Relaxed structures from a DFT study of an adlayer of atomic N on Mo(111)

They can include metastable forms and reference structures, such as a clean host or a free molecule. Learned potentials proposed many of the starting structures, and made any amorphous part.

A slab (Mo84N), relaxed in rev-vdW-DF2 with the first 42 atoms held:
85
Lattice="11.7814 0 0 -5.8907 10.203 0 0 0 25" pbc="T T F"
Mo 9.257 0.486 6
Mo 1.683 1.943 6
Mo 5.891 3.401 6
Mo -1.683 4.859 6
Mo 2.525 6.316 6
Mo 6.732 7.774 6
Mo -0.841 9.231 6
Mo 6.732 0.972 6.909
Mo -0.841 2.429 6.909
Mo 3.366 3.887 6.909
Mo 7.574 5.344 6.909
Mo 0 6.802 6.909
Mo 4.208 8.26 6.909
Mo -3.366 9.717 6.909
Mo 0 0 7.818
Mo 4.208 1.458 7.818
Mo 8.415 2.915 7.818
Mo 0.842 4.373 7.818
Mo 5.049 5.83 7.818
Mo -2.525 7.288 7.818
Mo 1.683 8.745 7.818
Mo 9.257 0.486 8.727
Mo 1.683 1.943 8.727
Mo 5.891 3.401 8.727
Mo -1.683 4.859 8.727
Mo 2.525 6.316 8.727
Mo 6.732 7.774 8.727
Mo -0.841 9.231 8.727
Mo 6.732 0.972 9.636
Mo -0.841 2.429 9.636
Mo 3.366 3.887 9.636
Mo 7.574 5.344 9.636
Mo 0 6.802 9.636
Mo 4.208 8.26 9.636
Mo -3.366 9.717 9.636
Mo 0 0 10.545
Mo 4.208 1.458 10.545
Mo 8.415 2.915 10.545
Mo 0.842 4.373 10.545
Mo 5.049 5.83 10.545
Mo -2.525 7.288 10.545
Mo 1.683 8.745 10.545
Mo 9.252 0.485 11.467
Mo 1.693 1.947 11.454
Mo 5.886 3.407 11.473
Mo -1.693 4.86 11.462
Mo 2.526 6.317 11.473
Mo 6.728 7.769 11.462
Mo -0.828 9.227 11.466
Mo 6.728 0.962 12.412
Mo -0.853 2.426 12.387
Mo 3.368 3.885 12.397
Mo 7.559 5.336 12.411
Mo -0.004 6.791 12.397
Mo 4.211 8.262 12.376
Mo -3.357 9.708 12.39
Mo 0.025 0.03 13.263
Mo 4.218 1.451 13.29
Mo 8.39 2.921 13.298
Mo 0.822 4.354 13.276
Mo 5.022 5.839 13.313
Mo -2.528 7.283 13.285
Mo 1.695 8.722 13.31
Mo 9.209 0.507 14.278
Mo 1.686 1.937 14.259
Mo 5.88 3.411 14.318
Mo -1.718 4.847 14.281
Mo 2.486 6.28 14.327
Mo 6.757 7.736 14.263
Mo -0.826 9.222 14.297
Mo -0.861 2.429 15.004
Mo 3.35 3.824 15.019
Mo -0.062 6.77 15.019
Mo 4.349 8.428 14.983
Mo -3.356 9.701 15.004
Mo 6.717 0.942 15.053
Mo 7.534 5.335 15.059
Mo 8.396 2.92 15.75
Mo 0.798 4.327 15.733
Mo 0.061 0.067 15.751
Mo 4.211 1.443 15.754
Mo 4.856 5.872 15.801
Mo -2.53 7.294 15.753
Mo 1.741 8.565 15.803
N 3.241 7.154 16.097

A slab (Mo84N), relaxed in rev-vdW-DF2 with the first 42 atoms held:
85
Lattice="11.7814 0 0 -5.8907 10.203 0 0 0 25" pbc="T T F"
Mo 9.257 0.486 6
Mo 1.683 1.943 6
Mo 5.891 3.401 6
Mo -1.683 4.859 6
Mo 2.525 6.316 6
Mo 6.732 7.774 6
Mo -0.841 9.231 6
Mo 6.732 0.972 6.909
Mo -0.841 2.429 6.909
Mo 3.366 3.887 6.909
Mo 7.574 5.344 6.909
Mo 0 6.802 6.909
Mo 4.208 8.26 6.909
Mo -3.366 9.717 6.909
Mo 0 0 7.818
Mo 4.208 1.458 7.818
Mo 8.415 2.915 7.818
Mo 0.842 4.373 7.818
Mo 5.049 5.83 7.818
Mo -2.525 7.288 7.818
Mo 1.683 8.745 7.818
Mo 9.257 0.486 8.727
Mo 1.683 1.943 8.727
Mo 5.891 3.401 8.727
Mo -1.683 4.859 8.727
Mo 2.525 6.316 8.727
Mo 6.732 7.774 8.727
Mo -0.841 9.231 8.727
Mo 6.732 0.972 9.636
Mo -0.841 2.429 9.636
Mo 3.366 3.887 9.636
Mo 7.574 5.344 9.636
Mo 0 6.802 9.636
Mo 4.208 8.26 9.636
Mo -3.366 9.717 9.636
Mo 0 0 10.545
Mo 4.208 1.458 10.545
Mo 8.415 2.915 10.545
Mo 0.842 4.373 10.545
Mo 5.049 5.83 10.545
Mo -2.525 7.288 10.545
Mo 1.683 8.745 10.545
Mo 9.254 0.485 11.474
Mo 1.687 1.946 11.466
Mo 5.893 3.401 11.472
Mo -1.684 4.857 11.466
Mo 2.522 6.319 11.466
Mo 6.731 7.773 11.462
Mo -0.838 9.23 11.476
Mo 6.728 0.971 12.367
Mo -0.844 2.426 12.396
Mo 3.368 3.882 12.395
Mo 7.568 5.342 12.398
Mo 0.002 6.801 12.388
Mo 4.205 8.257 12.386
Mo -3.363 9.717 12.394
Mo 0.001 -0.001 13.29
Mo 4.227 1.458 13.303
Mo 8.395 2.901 13.306
Mo 0.833 4.374 13.29
Mo 5.042 5.845 13.299
Mo -2.528 7.281 13.293
Mo 1.673 8.761 13.323
Mo 9.253 0.471 14.229
Mo 2.514 6.328 14.24
Mo -0.84 9.225 14.233
Mo 1.682 1.947 14.274
Mo 5.873 3.433 14.265
Mo -1.702 4.848 14.264
Mo 6.739 7.781 14.266
Mo -0.846 2.413 15.015
Mo 3.361 3.888 15.018
Mo 7.56 5.341 15.03
Mo -0.017 6.777 15.027
Mo 4.228 8.254 15.029
Mo -3.353 9.707 15.015
Mo 6.726 0.981 15.133
Mo 0.009 0.015 15.746
Mo 0.842 4.375 15.745
Mo -2.541 7.28 15.746
Mo 4.135 1.469 15.762
Mo 8.447 2.959 15.76
Mo 5.02 5.854 15.758
Mo 1.739 8.566 15.964
N 1.182 10.174 16.702

A slab (Mo84N7), relaxed in rev-vdW-DF2 with the first 42 atoms held:
91
Lattice="11.7814 0 0 -5.8907 10.203 0 0 0 25" pbc="T T F"
Mo 9.257 0.486 6
Mo 1.683 1.943 6
Mo 5.891 3.401 6
Mo -1.683 4.859 6
Mo 2.525 6.316 6
Mo 6.732 7.774 6
Mo -0.841 9.231 6
Mo 6.732 0.972 6.909
Mo -0.841 2.429 6.909
Mo 3.366 3.887 6.909
Mo 7.574 5.344 6.909
Mo 0 6.802 6.909
Mo 4.208 8.26 6.909
Mo -3.366 9.717 6.909
Mo 0 0 7.818
Mo 4.208 1.458 7.818
Mo 8.415 2.915 7.818
Mo 0.842 4.373 7.818
Mo 5.049 5.83 7.818
Mo -2.525 7.288 7.818
Mo 1.683 8.745 7.818
Mo 9.257 0.486 8.727
Mo 1.683 1.943 8.727
Mo 5.891 3.401 8.727
Mo -1.683 4.859 8.727
Mo 2.525 6.316 8.727
Mo 6.732 7.774 8.727
Mo -0.841 9.231 8.727
Mo 6.732 0.972 9.636
Mo -0.841 2.429 9.636
Mo 3.366 3.887 9.636
Mo 7.574 5.344 9.636
Mo 0 6.802 9.636
Mo 4.208 8.26 9.636
Mo -3.366 9.717 9.636
Mo 0 0 10.545
Mo 4.208 1.458 10.545
Mo 8.415 2.915 10.545
Mo 0.842 4.373 10.545
Mo 5.049 5.83 10.545
Mo -2.525 7.288 10.545
Mo 1.683 8.745 10.545
Mo 9.269 0.464 11.478
Mo 1.685 1.944 11.476
Mo 5.896 3.398 11.464
Mo -1.673 4.854 11.459
Mo 2.526 6.32 11.466
Mo 6.728 7.775 11.483
Mo -0.861 9.247 11.461
Mo 6.726 0.966 12.347
Mo 7.578 5.33 12.339
Mo -0.03 6.812 12.347
Mo -0.829 2.393 12.375
Mo 3.357 3.897 12.413
Mo 4.199 8.23 12.405
Mo -3.403 9.714 12.374
Mo 4.194 1.514 13.302
Mo 8.465 2.873 13.278
Mo 0.857 4.386 13.307
Mo 5.11 5.786 13.292
Mo -2.53 7.307 13.307
Mo 1.658 8.778 13.31
Mo 5.87 10.161 13.351
Mo -1.641 4.801 14.232
Mo 2.393 6.347 14.181
Mo -0.947 9.252 14.22
Mo 9.238 0.358 14.288
Mo 1.669 1.938 14.3
Mo 5.866 3.374 14.258
Mo 6.652 7.685 14.32
Mo 7.785 5.288 14.94
Mo 6.724 1.073 14.952
Mo -0.765 2.424 14.999
Mo 0.013 6.92 14.996
Mo -3.381 9.771 15.002
Mo 3.446 4.154 15.147
Mo 4.174 8.022 15.085
N 3.666 6.137 15.809
Mo 4.096 1.408 15.864
Mo 8.416 2.698 15.868
Mo 0.707 4.301 15.879
Mo -2.637 7.18 15.864
Mo 1.308 8.913 15.855
Mo 5.731 10.01 15.9
N 9.974 1.149 16.109
N 2.392 2.807 16.075
Mo 5.526 5.508 16.072
N -0.987 5.639 16.107
N -4.392 8.516 16.119
N 6.894 4.009 16.243
N -0.352 10.153 16.164

A slab (Mo84N7), relaxed in rev-vdW-DF2 with the first 42 atoms held:
91
Lattice="11.7814 0 0 -5.8907 10.203 0 0 0 25" pbc="T T F"
Mo 9.257 0.486 6
Mo 1.683 1.943 6
Mo 5.891 3.401 6
Mo -1.683 4.859 6
Mo 2.525 6.316 6
Mo 6.732 7.774 6
Mo -0.841 9.231 6
Mo 6.732 0.972 6.909
Mo -0.841 2.429 6.909
Mo 3.366 3.887 6.909
Mo 7.574 5.344 6.909
Mo 0 6.802 6.909
Mo 4.208 8.26 6.909
Mo -3.366 9.717 6.909
Mo 0 0 7.818
Mo 4.208 1.458 7.818
Mo 8.415 2.915 7.818
Mo 0.842 4.373 7.818
Mo 5.049 5.83 7.818
Mo -2.525 7.288 7.818
Mo 1.683 8.745 7.818
Mo 9.257 0.486 8.727
Mo 1.683 1.943 8.727
Mo 5.891 3.401 8.727
Mo -1.683 4.859 8.727
Mo 2.525 6.316 8.727
Mo 6.732 7.774 8.727
Mo -0.841 9.231 8.727
Mo 6.732 0.972 9.636
Mo -0.841 2.429 9.636
Mo 3.366 3.887 9.636
Mo 7.574 5.344 9.636
Mo 0 6.802 9.636
Mo 4.208 8.26 9.636
Mo -3.366 9.717 9.636
Mo 0 0 10.545
Mo 4.208 1.458 10.545
Mo 8.415 2.915 10.545
Mo 0.842 4.373 10.545
Mo 5.049 5.83 10.545
Mo -2.525 7.288 10.545
Mo 1.683 8.745 10.545
Mo 9.254 0.482 11.467
Mo 1.68 1.94 11.467
Mo 5.888 3.397 11.467
Mo -1.686 4.855 11.467
Mo 2.522 6.312 11.467
Mo 6.729 7.77 11.467
Mo -0.844 9.227 11.467
Mo 6.721 0.957 12.367
Mo -0.853 2.415 12.367
Mo 3.355 3.872 12.367
Mo 7.563 5.33 12.367
Mo -0.011 6.787 12.367
Mo 4.196 8.245 12.367
Mo -3.377 9.702 12.367
Mo 0.001 0 13.312
Mo 4.208 1.458 13.312
Mo 8.416 2.915 13.312
Mo 0.843 4.373 13.312
Mo 5.05 5.83 13.312
Mo -2.524 7.288 13.312
Mo 1.684 8.745 13.312
Mo 9.21 0.437 14.268
Mo 1.637 1.895 14.267
Mo 5.844 3.352 14.268
Mo -1.729 4.81 14.268
Mo 2.478 6.267 14.268
Mo 6.686 7.725 14.268
Mo -0.888 9.182 14.268
Mo 6.755 1.001 14.993
Mo -0.818 2.458 14.993
Mo 3.39 3.916 14.993
Mo 7.597 5.373 14.993
Mo 0.023 6.831 14.993
Mo 4.231 8.289 14.993
Mo -3.343 9.746 14.993
Mo 4.096 1.333 15.881
Mo 8.304 2.79 15.881
Mo 0.731 4.247 15.881
Mo 4.938 5.705 15.881
Mo -2.636 7.163 15.881
Mo 1.572 8.62 15.881
Mo 5.779 10.078 15.881
N 9.915 1.246 16.119
N 2.341 2.703 16.119
N 6.549 4.16 16.119
N -1.025 5.618 16.119
N 3.182 7.076 16.119
N -4.391 8.533 16.119
N -0.184 9.991 16.119

A slab (Mo84N7), relaxed in rev-vdW-DF2 with the first 42 atoms held:
91
Lattice="11.7814 0 0 -5.8907 10.203 0 0 0 25" pbc="T T F"
Mo 9.257 0.486 6
Mo 1.683 1.943 6
Mo 5.891 3.401 6
Mo -1.683 4.859 6
Mo 2.525 6.316 6
Mo 6.732 7.774 6
Mo -0.841 9.231 6
Mo 6.732 0.972 6.909
Mo -0.841 2.429 6.909
Mo 3.366 3.887 6.909
Mo 7.574 5.344 6.909
Mo 0 6.802 6.909
Mo 4.208 8.26 6.909
Mo -3.366 9.717 6.909
Mo 0 0 7.818
Mo 4.208 1.458 7.818
Mo 8.415 2.915 7.818
Mo 0.842 4.373 7.818
Mo 5.049 5.83 7.818
Mo -2.525 7.288 7.818
Mo 1.683 8.745 7.818
Mo 9.257 0.486 8.727
Mo 1.683 1.943 8.727
Mo 5.891 3.401 8.727
Mo -1.683 4.859 8.727
Mo 2.525 6.316 8.727
Mo 6.732 7.774 8.727
Mo -0.841 9.231 8.727
Mo 6.732 0.972 9.636
Mo -0.841 2.429 9.636
Mo 3.366 3.887 9.636
Mo 7.574 5.344 9.636
Mo 0 6.802 9.636
Mo 4.208 8.26 9.636
Mo -3.366 9.717 9.636
Mo 0 0 10.545
Mo 4.208 1.458 10.545
Mo 8.415 2.915 10.545
Mo 0.842 4.373 10.545
Mo 5.049 5.83 10.545
Mo -2.525 7.288 10.545
Mo 1.683 8.745 10.545
Mo 9.245 0.465 11.48
Mo 1.679 1.955 11.463
Mo 5.913 3.398 11.459
Mo -1.667 4.86 11.458
Mo 2.528 6.324 11.478
Mo 6.708 7.78 11.467
Mo -0.845 9.226 11.473
Mo -3.392 9.723 12.339
Mo 6.728 0.941 12.376
Mo -0.827 2.396 12.356
Mo 3.385 3.887 12.356
Mo 7.6 5.341 12.382
Mo -0.024 6.795 12.406
Mo 4.176 8.242 12.409
Mo 11.732 0.007 13.309
Mo 4.232 1.465 13.279
Mo 8.461 2.892 13.28
Mo 0.905 4.41 13.312
Mo 5.116 5.808 13.296
Mo -2.606 7.355 13.264
Mo 1.617 8.7 13.344
Mo 5.983 3.334 14.244
Mo -1.621 4.714 14.173
Mo 9.206 0.376 14.333
Mo 1.67 1.963 14.261
Mo 2.502 6.322 14.309
Mo 6.606 7.787 14.275
Mo -0.947 9.166 14.306
Mo -3.451 9.891 14.939
Mo 6.788 0.99 14.996
Mo -0.735 2.488 14.991
Mo 3.577 3.933 14.958
Mo 7.85 5.443 15.058
Mo -0.375 6.72 15.139
Mo 4.133 8.14 15.069
Mo 5.267 5.591 15.807
Mo 4.126 1.335 15.859
Mo 8.394 2.769 15.867
Mo 1.269 4.367 15.903
N -2.041 5.877 15.885
Mo 1.403 8.577 15.884
Mo 5.659 10.112 15.899
Mo -2.986 7.632 16.003
N 9.934 1.299 16.119
N 2.52 2.676 16.145
N 6.779 4.111 16.091
N 1.355 6.463 16.083
N -0.207 9.992 16.114
N -4.628 8.807 16.222

A slab (Mo84N7), relaxed in rev-vdW-DF2 with the first 42 atoms held:
91
Lattice="11.7814 0 0 -5.8907 10.203 0 0 0 25" pbc="T T F"
Mo 9.257 0.486 6
Mo 1.683 1.943 6
Mo 5.891 3.401 6
Mo -1.683 4.859 6
Mo 2.525 6.316 6
Mo 6.732 7.774 6
Mo -0.841 9.231 6
Mo 6.732 0.972 6.909
Mo -0.841 2.429 6.909
Mo 3.366 3.887 6.909
Mo 7.574 5.344 6.909
Mo 0 6.802 6.909
Mo 4.208 8.26 6.909
Mo -3.366 9.717 6.909
Mo 0 0 7.818
Mo 4.208 1.458 7.818
Mo 8.415 2.915 7.818
Mo 0.842 4.373 7.818
Mo 5.049 5.83 7.818
Mo -2.525 7.288 7.818
Mo 1.683 8.745 7.818
Mo 9.257 0.486 8.727
Mo 1.683 1.943 8.727
Mo 5.891 3.401 8.727
Mo -1.683 4.859 8.727
Mo 2.525 6.316 8.727
Mo 6.732 7.774 8.727
Mo -0.841 9.231 8.727
Mo 6.732 0.972 9.636
Mo -0.841 2.429 9.636
Mo 3.366 3.887 9.636
Mo 7.574 5.344 9.636
Mo 0 6.802 9.636
Mo 4.208 8.26 9.636
Mo -3.366 9.717 9.636
Mo 0 0 10.545
Mo 4.208 1.458 10.545
Mo 8.415 2.915 10.545
Mo 0.842 4.373 10.545
Mo 5.049 5.83 10.545
Mo -2.525 7.288 10.545
Mo 1.683 8.745 10.545
Mo 9.259 0.495 11.475
Mo 1.68 1.942 11.474
Mo 5.876 3.405 11.467
Mo -1.677 4.841 11.47
Mo 2.514 6.313 11.472
Mo 6.737 7.774 11.457
Mo -0.836 9.232 11.464
Mo 7.565 5.322 12.347
Mo 6.72 0.973 12.368
Mo -0.848 2.411 12.385
Mo 3.339 3.875 12.37
Mo -0.001 6.778 12.368
Mo 4.202 8.254 12.367
Mo -3.362 9.713 12.358
Mo 0.023 0.013 13.325
Mo 4.216 1.472 13.32
Mo 8.414 2.928 13.333
Mo 0.82 4.325 13.338
Mo 5.029 5.854 13.292
Mo -2.497 7.261 13.287
Mo 1.695 8.769 13.309
Mo 9.225 0.468 14.211
Mo 5.817 3.396 14.246
Mo -1.701 4.768 14.239
Mo 6.715 7.717 14.21
Mo 1.623 1.901 14.284
Mo 2.476 6.294 14.282
Mo -0.841 9.187 14.26
Mo 6.788 1.062 15.013
Mo 3.357 3.93 15.004
Mo 7.548 5.424 14.956
Mo 0.034 6.811 14.983
Mo 4.272 8.378 14.995
Mo -3.253 9.712 14.961
Mo -1.014 2.287 15.262
Mo 4.109 1.343 15.866
Mo 0.701 4.208 15.877
Mo 4.887 5.797 15.873
Mo -2.582 7.114 15.854
Mo 1.605 8.647 15.869
Mo 6.069 9.891 15.859
Mo 8.065 3.078 16.029
N 2.318 2.689 16.111
N -0.99 5.55 16.092
N 3.169 7.16 16.101
N -4.21 8.405 16.143
N -0.146 10.012 16.097
N 6.347 4.344 16.166
N 9.697 2.465 16.772

A slab (Mo84N10), relaxed in rev-vdW-DF2 with the first 42 atoms held:
94
Lattice="11.7814 0 0 -5.8907 10.203 0 0 0 25" pbc="T T F"
Mo 9.257 0.486 6
Mo 1.683 1.943 6
Mo 5.891 3.401 6
Mo -1.683 4.859 6
Mo 2.525 6.316 6
Mo 6.732 7.774 6
Mo -0.841 9.231 6
Mo 6.732 0.972 6.909
Mo -0.841 2.429 6.909
Mo 3.366 3.887 6.909
Mo 7.574 5.344 6.909
Mo 0 6.802 6.909
Mo 4.208 8.26 6.909
Mo -3.366 9.717 6.909
Mo 0 0 7.818
Mo 4.208 1.458 7.818
Mo 8.415 2.915 7.818
Mo 0.842 4.373 7.818
Mo 5.049 5.83 7.818
Mo -2.525 7.288 7.818
Mo 1.683 8.745 7.818
Mo 9.257 0.486 8.727
Mo 1.683 1.943 8.727
Mo 5.891 3.401 8.727
Mo -1.683 4.859 8.727
Mo 2.525 6.316 8.727
Mo 6.732 7.774 8.727
Mo -0.841 9.231 8.727
Mo 6.732 0.972 9.636
Mo -0.841 2.429 9.636
Mo 3.366 3.887 9.636
Mo 7.574 5.344 9.636
Mo 0 6.802 9.636
Mo 4.208 8.26 9.636
Mo -3.366 9.717 9.636
Mo 0 0 10.545
Mo 4.208 1.458 10.545
Mo 8.415 2.915 10.545
Mo 0.842 4.373 10.545
Mo 5.049 5.83 10.545
Mo -2.525 7.288 10.545
Mo 1.683 8.745 10.545
Mo -1.657 4.874 11.437
Mo 2.533 6.331 11.447
Mo 9.247 0.475 11.467
Mo 1.687 1.928 11.478
Mo 5.881 3.396 11.476
Mo 6.739 7.79 11.499
Mo -0.862 9.238 11.488
Mo 6.7 0.978 12.338
Mo -0.828 2.387 12.308
Mo 7.586 5.348 12.319
Mo 3.365 3.874 12.387
Mo -0.023 6.834 12.36
Mo 4.22 8.253 12.394
Mo -3.395 9.698 12.413
Mo 8.468 2.898 13.249
Mo 4.158 1.454 13.332
Mo 0.854 4.378 13.269
Mo 5.162 5.817 13.316
Mo -2.474 7.317 13.332
Mo 1.63 8.808 13.343
Mo 5.869 10.184 13.379
Mo 2.425 6.32 14.047
Mo 9.194 0.398 14.196
Mo 1.676 1.915 14.249
Mo -1.583 4.833 14.155
Mo 5.838 3.423 14.299
Mo 6.709 7.754 14.348
Mo -0.918 9.259 14.351
Mo 6.681 1.188 14.926
Mo -0.842 2.458 14.934
Mo 7.791 5.228 14.864
Mo 3.423 4.069 15.05
Mo 4.182 8.056 15.025
Mo 0.254 6.94 15.243
Mo -3.571 9.726 15.284
N 3.867 6.057 15.501
Mo 0.756 4.235 15.835
Mo 4.07 1.412 15.9
Mo 8.382 2.791 15.929
Mo -2.447 6.963 15.873
Mo 11.301 0.122 16.145
N 2.364 2.772 16.064
N -0.932 5.537 16.052
Mo 5.67 5.708 16.119
N 5.569 0.031 16.205
N 6.828 4.03 16.245
N 7.374 6.808 16.212
Mo 1.524 9.243 16.157
N 3.503 9.54 16.169
N 10.009 1.788 16.512
N 0.94 7.633 16.849
N -4.655 9.926 16.799

A slab (Mo84N10), relaxed in rev-vdW-DF2 with the first 42 atoms held:
94
Lattice="11.7814 0 0 -5.8907 10.203 0 0 0 25" pbc="T T F"
Mo 9.257 0.486 6
Mo 1.683 1.943 6
Mo 5.891 3.401 6
Mo -1.683 4.859 6
Mo 2.525 6.316 6
Mo 6.732 7.774 6
Mo -0.841 9.231 6
Mo 6.732 0.972 6.909
Mo -0.841 2.429 6.909
Mo 3.366 3.887 6.909
Mo 7.574 5.344 6.909
Mo 0 6.802 6.909
Mo 4.208 8.26 6.909
Mo -3.366 9.717 6.909
Mo 0 0 7.818
Mo 4.208 1.458 7.818
Mo 8.415 2.915 7.818
Mo 0.842 4.373 7.818
Mo 5.049 5.83 7.818
Mo -2.525 7.288 7.818
Mo 1.683 8.745 7.818
Mo 9.257 0.486 8.727
Mo 1.683 1.943 8.727
Mo 5.891 3.401 8.727
Mo -1.683 4.859 8.727
Mo 2.525 6.316 8.727
Mo 6.732 7.774 8.727
Mo -0.841 9.231 8.727
Mo 6.732 0.972 9.636
Mo -0.841 2.429 9.636
Mo 3.366 3.887 9.636
Mo 7.574 5.344 9.636
Mo 0 6.802 9.636
Mo 4.208 8.26 9.636
Mo -3.366 9.717 9.636
Mo 0 0 10.545
Mo 4.208 1.458 10.545
Mo 8.415 2.915 10.545
Mo 0.842 4.373 10.545
Mo 5.049 5.83 10.545
Mo -2.525 7.288 10.545
Mo 1.683 8.745 10.545
Mo -0.84 9.257 11.448
Mo 9.278 0.496 11.481
Mo 1.67 1.924 11.497
Mo 5.893 3.397 11.504
Mo -1.672 4.838 11.464
Mo 2.528 6.315 11.456
Mo 6.724 7.781 11.479
Mo 3.367 3.886 12.35
Mo 7.583 5.329 12.322
Mo -0.036 6.792 12.332
Mo 6.75 0.965 12.394
Mo -0.85 2.398 12.387
Mo 4.22 8.269 12.354
Mo -3.377 9.729 12.399
Mo -2.505 7.267 13.223
Mo 4.181 1.541 13.345
Mo 8.458 2.913 13.323
Mo 0.796 4.338 13.259
Mo 5.083 5.857 13.324
Mo 1.715 8.768 13.324
Mo 5.9 10.179 13.396
Mo 2.288 6.37 14.072
Mo -0.824 9.072 14.068
Mo 9.244 0.45 14.222
Mo 5.927 3.329 14.244
Mo 1.649 1.976 14.281
Mo -1.624 4.882 14.273
Mo 6.807 7.804 14.269
Mo 7.694 5.37 14.914
Mo 6.562 0.952 15.024
Mo 3.422 4.152 14.956
Mo 4.286 8.064 15.024
Mo -3.145 9.839 15.044
Mo -0.825 2.335 15.215
N 3.908 6.117 15.267
N 4.671 0.361 15.383
Mo 0.367 7.301 15.58
Mo 0.706 4.454 15.802
Mo -2.494 7.231 15.798
Mo 8.338 2.873 15.932
N -0.909 5.837 15.983
Mo 3.774 1.978 16.101
Mo 5.611 5.428 16.119
N -4.205 8.52 16.129
N 8.248 0.904 16.208
N 2.135 3.098 16.201
Mo 5.945 9.823 16.215
N 7.139 4.249 16.582
Mo 2.587 9.23 16.572
N -0.373 1.364 16.742
N 1.128 8.141 17.025
N 4.426 8.832 16.972

A slab (Mo84N10), relaxed in rev-vdW-DF2 with the first 42 atoms held:
94
Lattice="11.7814 0 0 -5.8907 10.203 0 0 0 25" pbc="T T F"
Mo 9.257 0.486 6
Mo 1.683 1.943 6
Mo 5.891 3.401 6
Mo -1.683 4.859 6
Mo 2.525 6.316 6
Mo 6.732 7.774 6
Mo -0.841 9.231 6
Mo 6.732 0.972 6.909
Mo -0.841 2.429 6.909
Mo 3.366 3.887 6.909
Mo 7.574 5.344 6.909
Mo 0 6.802 6.909
Mo 4.208 8.26 6.909
Mo -3.366 9.717 6.909
Mo 0 0 7.818
Mo 4.208 1.458 7.818
Mo 8.415 2.915 7.818
Mo 0.842 4.373 7.818
Mo 5.049 5.83 7.818
Mo -2.525 7.288 7.818
Mo 1.683 8.745 7.818
Mo 9.257 0.486 8.727
Mo 1.683 1.943 8.727
Mo 5.891 3.401 8.727
Mo -1.683 4.859 8.727
Mo 2.525 6.316 8.727
Mo 6.732 7.774 8.727
Mo -0.841 9.231 8.727
Mo 6.732 0.972 9.636
Mo -0.841 2.429 9.636
Mo 3.366 3.887 9.636
Mo 7.574 5.344 9.636
Mo 0 6.802 9.636
Mo 4.208 8.26 9.636
Mo -3.366 9.717 9.636
Mo 0 0 10.545
Mo 4.208 1.458 10.545
Mo 8.415 2.915 10.545
Mo 0.842 4.373 10.545
Mo 5.049 5.83 10.545
Mo -2.525 7.288 10.545
Mo 1.683 8.745 10.545
Mo -0.84 9.251 11.439
Mo 9.27 0.494 11.478
Mo 1.663 1.923 11.485
Mo 5.899 3.401 11.508
Mo -1.673 4.839 11.465
Mo 2.529 6.317 11.454
Mo 6.738 7.783 11.48
Mo 7.588 5.325 12.337
Mo -0.038 6.796 12.341
Mo 4.222 8.265 12.342
Mo 6.733 0.964 12.407
Mo -0.852 2.396 12.378
Mo 3.369 3.887 12.363
Mo -3.373 9.725 12.4
Mo -2.487 7.272 13.238
Mo 4.157 1.54 13.275
Mo 8.452 2.9 13.313
Mo 0.792 4.343 13.26
Mo 5.099 5.858 13.324
Mo 1.706 8.773 13.33
Mo -5.872 10.175 13.39
Mo 2.297 6.368 14.063
Mo -0.814 9.093 14.093
Mo 9.238 0.442 14.21
Mo 1.652 1.962 14.25
Mo 5.889 3.269 14.314
Mo -1.62 4.862 14.291
Mo 6.828 7.798 14.267
Mo 7.703 5.363 14.927
Mo 3.398 4.188 14.959
Mo 4.3 8.076 14.997
Mo 6.485 0.896 15.094
Mo -3.083 9.844 15.095
Mo -0.804 2.3 15.202
N 3.914 6.14 15.264
Mo 0.363 7.242 15.562
N 4.728 0.113 15.739
Mo 0.737 4.402 15.807
Mo -2.487 7.198 15.811
Mo 8.335 2.807 15.876
Mo 3.843 1.881 16.009
N -0.903 5.782 15.997
N 2.204 3.036 16.146
Mo 5.597 5.437 16.106
N -4.185 8.508 16.119
N 8.246 0.852 16.203
Mo 5.953 9.797 16.216
N 7.012 4.111 16.454
Mo 2.575 9.178 16.542
N -0.362 1.346 16.737
N 1.139 8.054 17.005
N 4.424 8.829 16.962
